Relaxed point defects in TiNF (Pmmn)

Each is one defect in a periodic cell, named by the atoms that it adds and removes. Nearby atoms may have rearranged, and its site needn't be the most stable one. Unless it was free, the lattice is the bulk crystal's, which may come from another functional.

One F vacancy (F23N24Ti24, charge +1), loosely relaxed in r2SCAN+rVV10:
71
Lattice="0 7.8534 -5.6919 0 7.8534 5.6919 9.1469 0 -5.6919" pbc="T T T"
F 8.431 8.886 -9.219
F 6.854 6.858 -7.848
Ti 8.372 2.948 -6.506
Ti 5.303 6.882 -6.516
Ti 8.352 6.876 -6.536
Ti 5.246 10.799 -6.486
Ti 8.194 10.796 -6.451
N 8.394 4.911 -6.176
N 2.317 8.838 -6.167
N 8.378 8.829 -6.21
N 8.371 12.765 -6.212
N 5.364 4.914 -6.146
N 5.354 8.832 -6.149
N 6.887 2.944 -5.196
N 0.781 6.86 -5.246
N 3.833 6.882 -5.196
N 6.891 6.871 -5.198
N 3.824 10.802 -5.189
N 6.871 10.795 -5.164
Ti 6.83 0.975 -4.854
Ti 6.831 4.916 -4.856
Ti 0.723 8.809 -4.896
Ti 3.761 8.839 -4.854
Ti 3.784 4.978 -4.838
Ti 6.815 8.785 -4.833
Ti 6.811 12.81 -4.833
F 2.262 4.897 -3.569
F 8.436 8.853 -3.572
F 8.432 12.738 -3.574
F 5.347 0.978 -3.523
F 5.346 4.911 -3.523
F 8.426 4.855 -3.527
F 5.342 8.828 -3.519
F 2.264 8.886 -3.526
F 2.257 12.71 -3.525
F 5.337 12.765 -3.518
F 0.766 2.946 -2.151
F 0.768 6.875 -2.175
F 3.832 6.855 -2.155
F 6.853 6.887 -2.155
F 3.832 14.746 -2.155
F 3.814 2.947 -2.141
F 6.823 2.946 -2.142
F 3.861 10.8 -2.136
F 6.862 10.799 -2.141
Ti 2.244 6.879 -0.851
Ti 2.243 14.723 -0.851
Ti 2.236 2.947 -0.819
Ti 5.301 6.863 -0.822
Ti 8.352 6.867 -0.843
Ti 5.38 10.799 -0.79
Ti 2.453 10.802 -0.749
N 2.313 4.913 -0.475
N 5.349 4.912 -0.454
N 2.349 8.825 -0.514
N 5.365 8.829 -0.452
N 8.396 8.833 -0.481
N 2.348 12.779 -0.513
N 0.784 10.797 0.304
N 0.781 6.883 0.446
N 0.778 2.945 0.479
N 3.831 6.868 0.497
N 6.889 6.868 0.495
N 3.834 10.802 0.515
Ti 0.729 8.866 0.742
Ti 0.723 12.726 0.738
Ti 0.721 4.931 0.795
Ti 3.757 4.912 0.839
Ti 3.783 8.773 0.854
F 2.266 8.848 2.127
F 0.768 6.866 3.518

One N vacancy (F24N23Ti24, charge +3), loosely relaxed in r2SCAN+rVV10:
71
Lattice="0 7.8534 -5.6919 0 7.8534 5.6919 9.1469 0 -5.6919" pbc="T T T"
F 8.36 8.853 -9.178
F 6.88 6.799 -7.859
Ti 8.168 2.944 -6.743
Ti 5.338 6.873 -6.533
Ti 8.354 6.877 -6.545
Ti 5.458 10.798 -6.516
Ti 8.403 10.799 -6.542
N 5.323 4.915 -6.159
N 5.355 8.829 -6.157
N 8.407 8.8 -6.177
N 8.405 12.792 -6.181
N 8.493 1.113 -6.072
N 8.493 4.767 -6.074
N 2.178 8.972 -6.073
N 6.83 2.942 -5.302
N 3.845 10.801 -5.304
N 0.762 6.849 -5.161
N 6.89 6.839 -5.245
N 3.785 6.903 -5.247
N 6.905 10.795 -5.24
Ti 6.865 1.029 -4.859
Ti 3.814 4.947 -4.868
Ti 6.866 4.858 -4.857
Ti 6.857 8.795 -4.858
Ti 3.807 8.886 -4.862
Ti 6.856 12.798 -4.865
Ti 0.763 8.596 -4.73
F 5.341 0.975 -3.54
F 2.29 4.84 -3.532
F 5.342 4.913 -3.543
F 8.365 4.886 -3.488
F 5.33 8.828 -3.541
F 2.314 8.854 -3.488
F 8.385 8.902 -3.523
F 2.31 12.742 -3.488
F 8.384 12.69 -3.53
F 5.332 12.768 -3.541
F 3.928 2.948 -2.267
F 6.743 10.8 -2.266
F 6.897 2.945 -2.187
F 3.792 6.8 -2.169
F 6.881 6.946 -2.165
F 0.762 10.797 -2.199
F 3.777 10.802 -2.186
F 3.791 14.8 -2.165
F 0.762 6.836 -2.144
F 0.763 2.942 -1.962
Ti 2.504 2.947 -1.049
Ti 2.318 6.879 -0.855
Ti 8.355 6.872 -0.852
Ti 2.269 10.799 -0.852
Ti 2.316 14.725 -0.851
Ti 5.334 6.873 -0.841
Ti 5.216 10.796 -0.823
N 5.351 4.915 -0.468
N 2.265 8.803 -0.486
N 5.318 8.829 -0.465
N 2.266 12.795 -0.49
N 2.18 4.774 -0.382
N 3.782 6.844 0.445
N 6.888 6.898 0.446
N 0.764 6.891 0.528
N 0.763 10.796 0.458
N 3.768 10.8 0.452
Ti 3.807 4.862 0.834
Ti 3.816 8.8 0.832
Ti 0.763 8.867 0.843
Ti 0.761 12.725 0.832
Ti 0.763 5.141 0.957
F 2.29 8.902 2.168
F 0.762 6.906 3.55

One Ti vacancy (F24N24Ti23, charge -4), loosely relaxed in r2SCAN+rVV10:
71
Lattice="0 7.8534 -5.6919 0 7.8534 5.6919 9.1469 0 -5.6919" pbc="T T T"
F 8.063 8.83 -9.044
F 6.832 6.797 -7.824
Ti 8.43 2.862 -6.462
Ti 5.288 6.892 -6.484
Ti 8.372 6.858 -6.511
Ti 5.295 10.766 -6.48
Ti 8.372 10.812 -6.51
N 5.337 4.905 -6.183
N 8.36 4.911 -6.191
N 2.414 8.837 -6.25
N 5.379 8.829 -6.209
N 8.387 8.833 -6.199
N 8.36 12.755 -6.189
N 0.763 6.808 -5.255
N 6.847 2.938 -5.186
N 3.826 6.873 -5.183
N 6.865 6.868 -5.201
N 3.828 10.795 -5.184
N 6.868 10.787 -5.199
Ti 3.798 4.912 -4.921
Ti 6.86 4.9 -4.919
Ti 6.825 8.827 -4.907
Ti 6.858 12.758 -4.918
Ti 7 0.976 -4.83
Ti 3.665 8.834 -4.831
F 5.27 0.978 -3.558
F 2.28 4.884 -3.557
F 5.335 4.905 -3.564
F 8.389 4.924 -3.554
F 5.403 8.83 -3.552
F 8.407 8.832 -3.573
F 8.391 12.736 -3.554
F 5.335 12.756 -3.564
F 2.602 8.832 -3.354
F 0.761 2.907 -2.168
F 0.759 6.823 -2.158
F 0.761 10.838 -2.16
F 3.826 2.973 -2.137
F 6.835 3.012 -2.133
F 3.839 6.799 -2.132
F 6.85 6.837 -2.134
F 6.847 10.826 -2.135
F 3.836 10.868 -2.133
F 3.821 14.696 -2.139
Ti 2.23 2.862 -0.774
Ti 2.282 6.856 -0.819
Ti 5.367 6.893 -0.787
Ti 8.43 6.955 -0.767
Ti 2.28 10.808 -0.819
Ti 5.363 10.766 -0.789
Ti 2.227 14.804 -0.769
N 8.261 8.835 -0.555
N 2.314 4.911 -0.501
N 5.338 4.901 -0.491
N 2.291 8.834 -0.51
N 5.298 8.83 -0.519
N 2.314 12.759 -0.502
N 0.763 3.008 0.432
N 0.765 6.878 0.444
N 0.766 10.791 0.444
N 3.811 6.873 0.492
N 6.847 6.866 0.511
N 3.81 10.797 0.493
Ti 0.755 4.854 0.796
Ti 3.797 4.904 0.77
Ti 0.755 8.835 0.759
Ti 3.834 8.837 0.779
Ti 0.754 12.812 0.795
F 2.281 4.926 2.136
F 2.267 8.835 2.116
F 0.759 6.909 3.526

One interstitial F atom (F25N24Ti24, charge +1), loosely relaxed in r2SCAN+rVV10:
73
Lattice="0 7.8534 -5.6919 0 7.8534 5.6919 9.1469 0 -5.6919" pbc="T T T"
F 8.388 8.756 -9.256
F 6.855 6.885 -7.844
F 6.931 10.797 -7.764
Ti 8.218 2.947 -6.608
Ti 5.308 6.866 -6.502
Ti 8.335 6.897 -6.535
Ti 5.393 10.798 -6.453
Ti 8.358 10.799 -6.365
N 8.389 4.926 -6.209
N 2.327 8.822 -6.201
N 5.344 4.907 -6.14
N 5.377 8.83 -6.142
N 8.418 8.838 -6.09
N 8.416 12.759 -6.086
N 6.912 2.944 -5.221
N 0.785 6.878 -5.212
N 3.838 6.873 -5.199
N 6.885 6.87 -5.205
N 3.806 10.799 -5.239
N 6.857 10.795 -5.116
Ti 6.835 0.968 -4.869
Ti 6.841 4.925 -4.868
Ti 0.722 8.741 -4.921
Ti 3.759 8.819 -4.872
Ti 3.792 4.944 -4.8
Ti 6.807 8.803 -4.807
Ti 6.8 12.792 -4.81
F 0.76 10.792 -3.954
F 8.391 4.983 -3.562
F 2.299 8.783 -3.558
F 5.374 0.964 -3.511
F 2.314 4.941 -3.461
F 5.381 4.921 -3.509
F 5.315 8.818 -3.51
F 8.383 8.8 -3.463
F 5.31 12.775 -3.511
F 8.377 12.79 -3.464
F 3.92 2.944 -2.187
F 6.763 10.797 -2.181
F 0.779 2.944 -2.061
F 0.773 6.922 -2.149
F 3.826 6.888 -2.15
F 6.857 6.859 -2.148
F 3.753 10.799 -2.065
F 3.825 14.709 -2.144
F 0.767 10.807 -1.889
Ti 2.432 2.942 -0.939
Ti 8.337 6.847 -0.839
Ti 2.272 6.902 -0.847
Ti 5.304 6.874 -0.813
Ti 5.232 10.796 -0.764
Ti 2.273 14.693 -0.836
Ti 2.258 10.799 -0.655
N 2.324 4.922 -0.513
N 5.373 4.911 -0.454
N 5.341 8.832 -0.451
N 8.387 8.818 -0.515
N 2.301 8.836 -0.4
N 2.303 12.763 -0.393
N 0.779 2.945 0.286
N 0.786 6.861 0.473
N 3.832 6.871 0.488
N 6.881 6.871 0.486
N 3.845 10.799 0.578
N 0.782 10.797 0.665
Ti 3.757 4.926 0.816
Ti 0.72 4.999 0.771
Ti 0.721 8.827 0.909
Ti 3.788 8.799 0.886
Ti 0.72 12.764 0.911
F 2.297 4.956 2.131
F 2.315 8.797 2.23
F 0.777 6.818 3.548

One interstitial F atom (F25N24Ti24, charge -1), loosely relaxed in r2SCAN+rVV10:
73
Lattice="0 7.8534 -5.6919 0 7.8534 5.6919 9.1469 0 -5.6919" pbc="T T T"
F 7.263 8.776 -8.747
F 6.886 6.58 -7.839
Ti 5.328 6.861 -6.567
Ti 5.331 10.834 -6.57
Ti 8.361 6.855 -6.534
Ti 8.367 10.848 -6.529
Ti 8.354 2.921 -6.419
N 5.43 8.846 -6.285
N 5.385 4.906 -6.181
N 2.374 8.851 -6.218
N 8.423 8.851 -6.238
N 8.422 4.883 -6.144
N 8.424 12.82 -6.14
N 8.42 0.998 -5.927
N 3.887 6.883 -5.265
N 3.887 10.825 -5.269
N 6.856 2.958 -5.17
N 0.857 6.886 -5.18
N 6.909 6.881 -5.244
N 6.909 10.821 -5.247
Ti 3.873 8.857 -4.98
Ti 6.87 8.853 -4.956
Ti 3.793 4.929 -4.909
Ti 6.833 4.917 -4.866
Ti 6.832 12.787 -4.871
Ti 6.759 0.999 -4.768
Ti 0.87 8.855 -4.799
F 5.011 1.02 -3.563
F 2.335 4.888 -3.555
F 5.347 4.963 -3.55
F 8.414 8.849 -3.604
F 5.426 8.854 -3.613
F 5.339 12.734 -3.564
F 8.417 4.989 -3.545
F 2.651 8.838 -3.548
F 8.415 12.711 -3.541
F 0.356 8.928 -3.089
F 3.837 3.015 -2.192
F 6.901 3.199 -2.162
F 0.778 6.666 -2.172
F 3.853 6.843 -2.185
F 3.849 10.863 -2.184
F 0.788 11.106 -2.153
F 3.835 14.694 -2.187
F 0.745 2.905 -2.125
F 6.94 6.947 -2.114
F 6.93 10.76 -2.111
Ti 2.269 2.955 -0.853
Ti 2.245 6.868 -0.872
Ti 2.25 10.842 -0.867
Ti 5.308 6.9 -0.84
Ti 5.301 10.805 -0.837
Ti 2.27 14.741 -0.845
Ti 8.357 6.932 -0.721
N 2.268 8.857 -0.599
N 2.325 4.912 -0.513
N 5.388 4.937 -0.503
N 5.329 8.852 -0.511
N 2.325 12.797 -0.497
N 0.796 6.879 0.437
N 3.82 6.884 0.424
N 0.799 10.821 0.445
N 3.816 10.824 0.429
N 0.858 2.971 0.494
N 6.854 6.887 0.513
Ti 0.741 8.851 0.741
Ti 3.738 8.851 0.713
Ti 0.745 4.91 0.822
Ti 3.794 4.924 0.769
Ti 0.742 12.792 0.833
F 2.34 4.965 2.123
F 2.251 8.846 2.075
F 0.746 6.94 3.575

One interstitial N atom (F24N25Ti24, charge +1), loosely relaxed in r2SCAN+rVV10:
73
Lattice="0 7.8534 -5.6919 0 7.8534 5.6919 9.1469 0 -5.6919" pbc="T T T"
F 8.373 8.854 -9.245
F 6.873 6.895 -7.86
F 6.929 10.798 -7.807
Ti 8.244 2.94 -6.606
Ti 5.363 6.908 -6.543
Ti 8.41 6.856 -6.537
Ti 5.499 10.794 -6.468
Ti 8.43 10.799 -6.411
N 5.317 4.909 -6.188
N 8.358 4.93 -6.203
N 5.354 8.833 -6.163
N 2.234 8.93 -6.156
N 8.392 8.836 -6.114
N 8.388 12.767 -6.115
N 6.858 2.941 -5.264
N 3.799 6.886 -5.268
N 3.823 10.797 -5.28
N 0.777 6.869 -5.218
N 6.849 6.87 -5.215
N 6.863 10.796 -5.148
Ti 6.897 0.956 -4.905
Ti 6.905 4.932 -4.903
Ti 3.868 4.951 -4.884
Ti 3.826 8.846 -4.869
Ti 0.82 8.756 -4.817
Ti 6.901 8.792 -4.833
Ti 6.899 12.802 -4.831
N 1.341 10.793 -4.172
F 5.348 0.971 -3.561
F 5.343 4.918 -3.561
F 2.307 4.874 -3.527
F 8.376 4.888 -3.548
F 2.42 8.488 -3.524
F 5.32 8.832 -3.533
F 8.403 8.83 -3.499
F 5.32 12.759 -3.529
F 8.399 12.766 -3.498
F 3.957 2.944 -2.254
F 3.833 6.769 -2.17
F 0.743 6.867 -2.167
F 6.877 6.851 -2.171
F 3.768 10.797 -2.151
F 6.83 10.793 -2.202
F 3.835 14.83 -2.168
F 0.775 2.949 -1.987
F 0.721 10.798 -2.037
Ti 2.54 2.945 -1.047
Ti 5.365 6.832 -0.856
Ti 2.323 6.899 -0.864
Ti 2.326 14.697 -0.862
Ti 8.41 6.884 -0.845
Ti 2.301 10.8 -0.751
Ti 5.279 10.797 -0.823
N 2.235 4.819 -0.458
N 5.353 4.904 -0.471
N 2.278 8.814 -0.496
N 5.318 8.826 -0.5
N 8.36 8.818 -0.513
N 2.273 12.785 -0.496
N 3.8 6.858 0.423
N 0.778 6.875 0.472
N 6.848 6.868 0.475
N 3.806 10.801 0.486
N 0.789 10.798 0.554
N 0.495 2.954 0.65
Ti 3.833 4.896 0.821
Ti 3.869 8.795 0.804
Ti 0.83 4.992 0.889
Ti 0.799 8.81 0.857
Ti 0.795 12.785 0.856
F 2.419 5.258 2.171
F 2.315 8.868 2.167
F 0.743 6.877 3.526

One interstitial N atom (F24N25Ti24, charge +3), loosely relaxed in r2SCAN+rVV10:
73
Lattice="0 7.8534 -5.6919 0 7.8534 5.6919 9.1469 0 -5.6919" pbc="T T T"
F 8.331 8.565 -9.22
F 6.849 6.795 -7.896
F 6.91 10.787 -7.831
Ti 8.164 2.938 -6.773
Ti 5.346 6.862 -6.553
Ti 8.354 6.942 -6.621
Ti 5.44 10.787 -6.502
Ti 8.389 10.789 -6.446
N 5.324 4.907 -6.167
N 5.339 8.824 -6.157
N 8.394 8.821 -6.178
N 8.396 12.755 -6.175
N 8.476 4.815 -6.14
N 2.226 8.861 -6.129
N 6.873 2.932 -5.309
N 3.8 6.874 -5.258
N 6.892 6.856 -5.294
N 3.799 10.789 -5.253
N 0.76 6.761 -5.24
N 6.869 10.784 -5.195
Ti 6.896 0.97 -4.91
Ti 6.894 4.895 -4.911
Ti 3.797 8.829 -4.867
Ti 6.848 12.793 -4.858
Ti 3.855 4.946 -4.83
Ti 0.774 8.486 -4.842
Ti 6.842 8.783 -4.85
N 9.125 2.918 -3.932
F 5.377 0.956 -3.545
F 2.302 4.879 -3.502
F 5.382 4.908 -3.543
F 8.336 5.136 -3.533
F 2.282 8.771 -3.522
F 5.328 8.799 -3.539
F 8.377 8.862 -3.516
F 8.372 12.713 -3.514
F 5.326 12.778 -3.546
F 6.737 10.794 -2.275
F 3.867 2.931 -2.212
F 3.814 6.829 -2.201
F 0.784 6.852 -2.188
F 6.858 6.925 -2.205
F 3.813 14.748 -2.193
F 3.762 10.789 -2.128
F 0.832 10.817 -2
F 0.773 2.932 -1.948
Ti 2.486 2.933 -0.953
Ti 8.36 6.784 -0.927
Ti 2.336 6.915 -0.897
Ti 5.346 6.858 -0.866
Ti 2.335 14.658 -0.891
Ti 5.23 10.791 -0.8
Ti 2.318 10.786 -0.735
N 5.339 4.895 -0.473
N 2.292 8.823 -0.454
N 5.327 8.816 -0.477
N 2.227 4.861 -0.443
N 8.475 8.904 -0.448
N 2.293 12.754 -0.443
N 3.8 6.851 0.427
N 6.889 6.863 0.394
N 0.761 6.964 0.444
N 3.829 10.788 0.527
N 0.76 10.79 0.566
Ti 3.8 4.895 0.821
Ti 0.779 5.239 0.846
Ti 3.855 8.777 0.859
Ti 0.783 8.874 0.881
Ti 0.785 12.704 0.891
N 0.837 2.94 1.017
F 2.286 4.957 2.165
F 2.301 8.835 2.182
F 0.785 6.866 3.505

One interstitial N atom (F24N25Ti24, charge -1), loosely relaxed in r2SCAN+rVV10:
73
Lattice="0 7.8534 -5.6919 0 7.8534 5.6919 9.1469 0 -5.6919" pbc="T T T"
F 8.375 8.889 -9.254
F 6.869 6.907 -7.842
F 6.898 10.797 -7.816
Ti 8.414 2.946 -6.648
Ti 5.381 6.888 -6.511
Ti 8.424 6.866 -6.492
Ti 5.374 10.795 -6.497
Ti 8.419 10.799 -6.444
N 5.312 4.91 -6.209
N 8.351 4.932 -6.22
N 5.336 8.828 -6.162
N 2.263 8.841 -6.145
N 8.38 8.835 -6.141
N 8.379 12.76 -6.145
N 6.813 2.942 -5.261
N 0.755 6.866 -5.183
N 3.808 6.866 -5.231
N 6.845 6.866 -5.2
N 3.925 10.799 -5.15
N 6.849 10.794 -5.172
Ti 6.912 0.999 -4.925
Ti 3.87 4.918 -4.89
Ti 6.907 4.889 -4.93
Ti 6.911 8.828 -4.863
Ti 6.911 12.765 -4.867
Ti 0.829 8.814 -4.821
Ti 3.865 8.854 -4.845
N 1.502 10.798 -4.417
F 5.344 1.002 -3.562
F 5.34 4.885 -3.564
F 8.373 4.851 -3.566
F 2.311 4.92 -3.539
F 2.395 8.506 -3.512
F 5.347 8.803 -3.519
F 8.385 8.832 -3.513
F 5.345 12.791 -3.524
F 8.384 12.763 -3.515
F 0.802 2.945 -2.225
F 6.87 6.836 -2.151
F 3.749 10.8 -2.161
F 6.828 10.797 -2.21
F 3.784 2.947 -2.075
F 3.833 6.8 -2.143
F 0.751 6.875 -2.134
F 0.729 10.797 -2.066
F 3.831 14.803 -2.142
Ti 2.338 6.872 -0.817
Ti 5.384 6.853 -0.82
Ti 8.423 6.88 -0.801
Ti 2.312 10.798 -0.783
Ti 5.358 10.799 -0.84
Ti 2.337 14.725 -0.817
Ti 2.286 2.946 -0.727
N 2.26 4.906 -0.459
N 5.335 4.911 -0.472
N 2.266 8.83 -0.475
N 5.316 8.831 -0.514
N 8.354 8.811 -0.528
N 2.264 12.77 -0.477
N 0.514 2.944 0.414
N 0.755 6.877 0.51
N 3.81 6.88 0.459
N 6.846 6.872 0.493
N 0.757 10.798 0.532
N 3.8 10.799 0.476
Ti 3.859 4.89 0.842
Ti 3.873 8.825 0.804
Ti 0.828 4.927 0.866
Ti 0.818 8.826 0.854
Ti 0.815 12.768 0.85
F 2.394 5.239 2.178
F 2.314 8.822 2.156
F 0.75 6.871 3.556

One interstitial N atom (F24N25Ti24, charge -3), loosely relaxed in r2SCAN+rVV10:
73
Lattice="0 7.8534 -5.6919 0 7.8534 5.6919 9.1469 0 -5.6919" pbc="T T T"
F 8.368 8.814 -9.231
F 6.859 6.888 -7.852
Ti 8.424 2.935 -6.612
Ti 5.321 10.782 -6.603
Ti 5.32 6.925 -6.505
Ti 8.371 6.867 -6.498
Ti 8.398 10.806 -6.498
N 2.257 8.785 -6.317
N 5.309 4.915 -6.208
N 8.331 4.939 -6.208
N 5.362 8.847 -6.218
N 8.377 8.843 -6.211
N 8.389 12.782 -6.216
N 0.748 6.867 -5.256
N 3.811 6.874 -5.261
N 6.805 2.948 -5.232
N 6.835 6.879 -5.204
N 6.896 10.811 -5.223
N 4.103 10.869 -5.193
Ti 6.92 1.012 -4.925
Ti 3.818 4.928 -4.928
Ti 6.853 4.918 -4.935
Ti 6.832 8.869 -4.941
Ti 6.913 12.765 -4.94
Ti 0.863 8.903 -4.724
Ti 3.714 8.9 -4.711
N 2.285 10.131 -4.323
F 5.318 1.008 -3.57
F 2.282 4.933 -3.576
F 5.312 4.882 -3.572
F 8.395 8.865 -3.576
F 8.4 12.741 -3.574
F 5.391 12.813 -3.551
F 8.324 4.956 -3.548
F 2.283 8.036 -3.498
F 5.343 8.816 -3.542
F 6.944 2.979 -2.195
F 6.85 6.899 -2.169
F 0.752 10.807 -2.152
F 3.813 10.802 -2.153
F 6.771 10.831 -2.2
F 3.835 14.712 -2.193
F 0.832 2.971 -2.088
F 3.749 2.966 -2.077
F 0.703 6.756 -2.122
F 3.858 6.758 -2.122
Ti 2.315 14.797 -0.853
Ti 2.312 6.835 -0.818
Ti 5.395 6.868 -0.813
Ti 8.443 6.921 -0.819
Ti 2.304 10.804 -0.826
Ti 5.36 10.801 -0.814
Ti 2.293 2.911 -0.507
N 5.374 4.943 -0.52
N 2.274 8.816 -0.525
N 5.314 8.842 -0.513
N 8.352 8.855 -0.521
N 2.277 12.738 -0.513
N 2.277 4.896 -0.391
N 0.459 3.024 0.503
N 0.741 6.88 0.477
N 3.806 6.882 0.469
N 6.865 6.891 0.479
N 0.761 10.797 0.473
N 3.785 10.8 0.477
Ti 3.891 4.915 0.835
Ti 0.779 8.834 0.772
Ti 3.837 8.838 0.77
Ti 0.802 12.789 0.766
Ti 0.736 4.923 0.853
F 2.281 8.824 2.104
F 2.288 5.004 2.169
F 0.738 6.845 3.498

One interstitial Ti atom (F24N24Ti25, charge +4), loosely relaxed in r2SCAN+rVV10:
73
Lattice="0 7.8534 -5.6919 0 7.8534 5.6919 9.1469 0 -5.6919" pbc="T T T"
F 8.405 8.794 -9.292
F 6.865 6.856 -7.94
Ti 8.273 2.937 -6.594
Ti 5.356 6.768 -6.638
Ti 8.371 6.94 -6.63
Ti 5.45 10.789 -6.59
Ti 8.386 10.787 -6.45
N 5.335 4.891 -6.192
N 8.397 4.877 -6.234
N 2.288 8.797 -6.242
N 5.327 8.836 -6.239
N 8.389 8.823 -6.191
N 8.388 12.749 -6.191
N 0.75 6.819 -5.282
N 3.83 6.816 -5.284
N 6.861 6.855 -5.315
N 6.866 2.929 -5.245
N 6.857 10.783 -5.24
Ti 0.68 8.682 -5.021
Ti 3.896 8.677 -5.023
N 3.656 10.782 -5.013
Ti 6.863 0.93 -4.882
Ti 6.865 4.931 -4.876
Ti 6.858 8.782 -4.883
Ti 6.856 12.785 -4.873
Ti 3.815 4.924 -4.809
Ti 2.29 10.782 -3.693
F 8.404 4.919 -3.598
F 5.319 8.792 -3.601
F 5.32 12.771 -3.596
F 5.385 0.944 -3.546
F 2.288 4.935 -3.503
F 5.38 4.916 -3.545
F 8.337 8.798 -3.544
F 2.29 8.854 -3.518
F 2.292 12.713 -3.512
F 8.345 12.768 -3.544
F 6.892 2.934 -2.167
F 0.777 6.918 -2.223
F 3.798 6.917 -2.222
F 6.862 6.856 -2.246
F 6.831 10.787 -2.168
F 3.8 14.651 -2.229
F 0.751 2.936 -2.093
F 3.828 2.936 -2.092
F 0.939 10.785 -2.137
F 3.637 10.783 -2.136
Ti 2.288 2.907 -0.908
Ti 8.366 6.775 -0.94
Ti 2.286 6.895 -0.913
Ti 5.354 6.936 -0.94
Ti 2.288 14.664 -0.919
Ti 5.332 10.78 -0.763
Ti 2.287 10.784 -0.551
N 2.289 4.931 -0.536
N 5.328 4.876 -0.541
N 5.339 8.818 -0.503
N 8.397 8.841 -0.545
N 2.287 8.828 -0.413
N 2.289 12.746 -0.422
N 0.745 6.901 0.417
N 3.834 6.899 0.415
N 6.862 6.855 0.38
N 0.718 10.785 0.569
N 3.859 10.786 0.567
N 0.925 2.932 0.679
Ti 0.69 5.04 0.67
Ti 3.885 5.038 0.671
Ti 0.759 8.793 0.888
Ti 3.817 8.794 0.88
Ti 0.758 12.777 0.88
F 2.292 8.785 2.192
F 0.775 6.798 3.467

F in place of one N atom (F25N23Ti24, charge +2), loosely relaxed in r2SCAN+rVV10:
72
Lattice="0 7.8534 -5.6919 0 7.8534 5.6919 9.1469 0 -5.6919" pbc="T T T"
F 8.371 8.845 -9.21
F 6.873 6.836 -7.865
Ti 8.242 2.947 -6.625
Ti 5.338 6.874 -6.535
Ti 8.357 6.872 -6.549
Ti 5.418 10.799 -6.512
Ti 8.395 10.8 -6.535
N 5.334 4.911 -6.171
N 5.351 8.831 -6.17
N 8.405 8.819 -6.178
N 8.402 12.774 -6.181
N 8.443 4.866 -6.133
N 2.238 8.877 -6.131
N 6.866 2.945 -5.263
N 3.817 10.798 -5.268
N 0.768 6.86 -5.174
N 3.804 6.884 -5.244
N 6.879 6.861 -5.241
N 6.884 10.798 -5.231
Ti 6.862 0.996 -4.869
Ti 3.807 4.927 -4.876
Ti 6.86 4.901 -4.871
Ti 3.809 8.845 -4.873
Ti 6.862 8.817 -4.87
Ti 6.86 12.783 -4.871
Ti 0.764 8.648 -4.794
F 5.34 0.979 -3.543
F 2.293 4.88 -3.543
F 5.339 4.908 -3.548
F 8.373 4.895 -3.522
F 2.312 8.845 -3.521
F 5.341 8.834 -3.547
F 8.389 8.86 -3.537
F 2.31 12.746 -3.522
F 8.39 12.733 -3.541
F 5.339 12.759 -3.547
F 3.836 2.947 -2.204
F 6.877 2.945 -2.173
F 3.807 6.838 -2.173
F 6.872 6.908 -2.171
F 0.767 10.797 -2.169
F 3.804 10.797 -2.173
F 6.845 10.799 -2.2
F 3.805 14.759 -2.172
F 0.768 6.873 -2.148
F 0.767 2.944 -2.019
Ti 2.436 2.945 -0.937
Ti 2.32 6.872 -0.857
Ti 8.357 6.878 -0.854
Ti 2.315 14.726 -0.856
Ti 5.336 6.871 -0.841
Ti 2.277 10.795 -0.843
Ti 5.257 10.797 -0.819
N 5.35 4.911 -0.48
N 2.28 8.819 -0.486
N 5.332 8.832 -0.475
N 2.28 12.776 -0.492
N 2.238 4.867 -0.442
N 8.443 8.875 -0.439
N 0.768 6.88 0.516
N 3.804 6.858 0.451
N 6.877 6.883 0.452
N 0.768 10.796 0.472
N 3.797 10.797 0.462
F 0.77 2.942 0.614
Ti 3.805 4.895 0.821
Ti 3.81 8.816 0.824
Ti 0.762 8.859 0.829
Ti 0.76 12.732 0.82
Ti 0.761 5.089 0.891
F 2.293 8.859 2.156
F 0.765 6.868 3.544

F in place of one Ti atom (F25N24Ti23, charge -3), loosely relaxed in r2SCAN+rVV10:
72
Lattice="0 7.8534 -5.6919 0 7.8534 5.6919 9.1469 0 -5.6919" pbc="T T T"
F 7.877 8.92 -8.978
F 6.858 6.791 -7.828
Ti 8.351 10.812 -6.558
Ti 8.437 2.898 -6.453
Ti 5.347 6.893 -6.502
Ti 8.388 6.854 -6.49
Ti 5.29 10.786 -6.513
N 2.411 8.835 -6.27
N 5.345 4.921 -6.182
N 8.363 4.914 -6.172
N 5.382 8.847 -6.212
N 8.404 8.845 -6.207
N 8.417 12.774 -6.207
N 0.766 6.885 -5.304
N 6.846 2.951 -5.197
N 3.819 6.882 -5.239
N 6.869 6.886 -5.203
N 3.833 10.809 -5.2
N 6.886 10.814 -5.244
Ti 3.777 4.938 -4.93
Ti 6.843 4.898 -4.903
Ti 3.706 8.841 -4.853
Ti 6.845 8.851 -4.916
Ti 6.885 12.788 -4.931
Ti 6.967 0.983 -4.849
F 0.768 7.865 -4.292
F 5.239 1.005 -3.567
F 2.278 4.94 -3.576
F 5.303 4.921 -3.573
F 8.407 8.834 -3.572
F 5.434 8.857 -3.568
F 5.376 12.775 -3.574
F 8.399 12.79 -3.578
F 8.383 4.936 -3.542
F 2.796 8.93 -3.289
F 0.761 2.933 -2.158
F 6.822 3.098 -2.154
F 6.795 6.855 -2.193
F 0.765 10.825 -2.174
F 3.855 10.953 -2.151
F 3.88 14.709 -2.195
F 3.816 2.987 -2.148
F 0.762 6.769 -2.112
F 3.818 6.797 -2.139
F 6.855 10.839 -2.145
Ti 8.348 7.011 -0.896
Ti 2.312 10.81 -0.864
Ti 2.321 14.869 -0.9
Ti 2.225 2.9 -0.763
Ti 2.274 6.854 -0.801
Ti 5.316 6.892 -0.811
Ti 5.373 10.784 -0.816
N 8.266 8.833 -0.576
N 2.316 4.915 -0.483
N 5.334 4.919 -0.49
N 2.277 8.849 -0.518
N 5.299 8.845 -0.517
N 2.265 12.782 -0.515
N 0.762 3.003 0.439
N 3.794 10.82 0.45
N 0.768 6.873 0.475
N 3.809 6.891 0.489
N 6.861 6.876 0.452
N 0.769 10.794 0.464
Ti 0.758 4.865 0.824
Ti 3.819 4.904 0.788
Ti 0.759 8.846 0.756
Ti 3.825 8.856 0.778
Ti 0.761 12.695 0.758
F 2.294 4.938 2.148
F 2.27 8.835 2.119
F 0.764 6.856 3.51
